Relaxed surfaces of CdNa2OF2 (I4/mmm)

Miller indices refer to the conventional cell with roughly a = 3.2 Å, c = 14.1 Å. A slab's termination, or an adsorbate's site, needn't be the most stable one. Unless it was free, the lattice is the bulk crystal's, which may come from another functional.

A (001) slab (2 Cd, 4 F, 4 Na and 2 O atoms), relaxed in r2SCAN+rVV10:
12
Lattice="3.2188 0 0 0 3.2188 0 0 0 26.8603" pbc="T T F"
F 0 0 7.407
Na 1.609 1.609 7.475
Cd 0 0 9.856
O 1.609 1.609 9.86
F 0 0 12.308
Na 1.609 1.609 12.256
Na 0 0 14.605
F 1.609 1.609 14.552
O 0 0 17
Cd 1.609 1.609 17.004
Na 0 0 19.385
F 1.609 1.609 19.454
